Trigonal PdSnBr6 from first principles

This crystal was built from PdSnF6 (R-3; itself a constructed crystal) by replacing F by Br.

PBEsol: plane-wave DFT (our DFT code), gave the structure
HSE06: hybrid DFT (our DFT code), relaxed for itself
PET-MAD-S 1.6: machine-learned potential, relaxed for itself

Computing times, on virtual CPUs of a shared AMD EPYC server
Method | k-points | One run
PBEsol (our DFT code) | 6×6×6 | 31 s on 1 CPU
r2SCAN (our DFT code) | 6×6×6 | 27 s on 1 CPU
HISS (our DFT code) | 6×6×6 | 48 s on 6 CPUs
HSE06 (our DFT code) | 6×6×6 | 50 s on 6 CPUs
PET-MAD-S 1.6 | n/a | under 1 s on 1 CPU
PBEsol+DMFT (w2dynamics) | 6×6×6 | not given
One run is the wall time to compute the 8-atom cell from scratch, at fixed geometry with those k-points, plus any analysis of its bands, orbitals and charges, which differs between methods. DMFT's k-points and times are for primitive cells, which can have fewer atoms, and one run covers its bands and all the iterations of its loop.

A machine-learned potential finds that this structure, once disturbed, distorts and gains at least 63 meV per atom. The formation energy's elemental references include the Br2 molecule. HSE06 tends to make a metal's bands too wide and its moments too large, so a GGA is often nearer to measurement. The density of states is a broadened average over interpolated bands, and can be 20% or more from the value at the Fermi level itself.

data_PdSnBr6
_symmetry_space_group_name_H-M 'R-3'
_symmetry_Int_Tables_number 148
_cell_length_a 6.546
_cell_length_b 6.546
_cell_length_c 18.03
_cell_angle_alpha 90
_cell_angle_beta 90
_cell_angle_gamma 120
loop_
_atom_site_label
_atom_site_fract_x
_atom_site_fract_y
_atom_site_fract_z
Br1 0.348 0.0164 0.2523
Pd1 0 0 0
Sn1 0 0 0.5

Property | Method and value
Formation energy (eV/atom) | PBEsol gives −0.576, HSE06 gives −0.477, PET-MAD-S 1.6 gives −0.651
Volume per atom (Å³) | PBEsol gives 27.88, HSE06 gives 29.76, PET-MAD-S 1.6 gives 28.50
Density of states at E_F (states/eV per atom) | PBEsol gives 0.67, HSE06 gives 0.45
Highest phonon at Γ (cm⁻¹) | PBEsol gives 188, HSE06 gives 178, PET-MAD-S 1.6 gives 174

It has no band gap in PBEsol, and the states at the Fermi level are mainly Br p and Pd d. It has none in HISS or HSE06 either. Dynamical mean-field theory (PBEsol+DMFT in w2dynamics; U = 5.2 eV and J = 0.7 eV on Pd d; a static U of 3 eV on Br p) describes the paramagnet at 600 K. Such results depend on U and J, and some true Mott insulators stay metals. The paramagnet is a Fermi liquid. It has a mass enhancement of 1.3 and no large unscreened d moment.

At 0 K, PBEsol finds almost no stiffness against one strain, though local-orbital PBEsol in the program CP2K finds no imaginary vibration at the zone centre.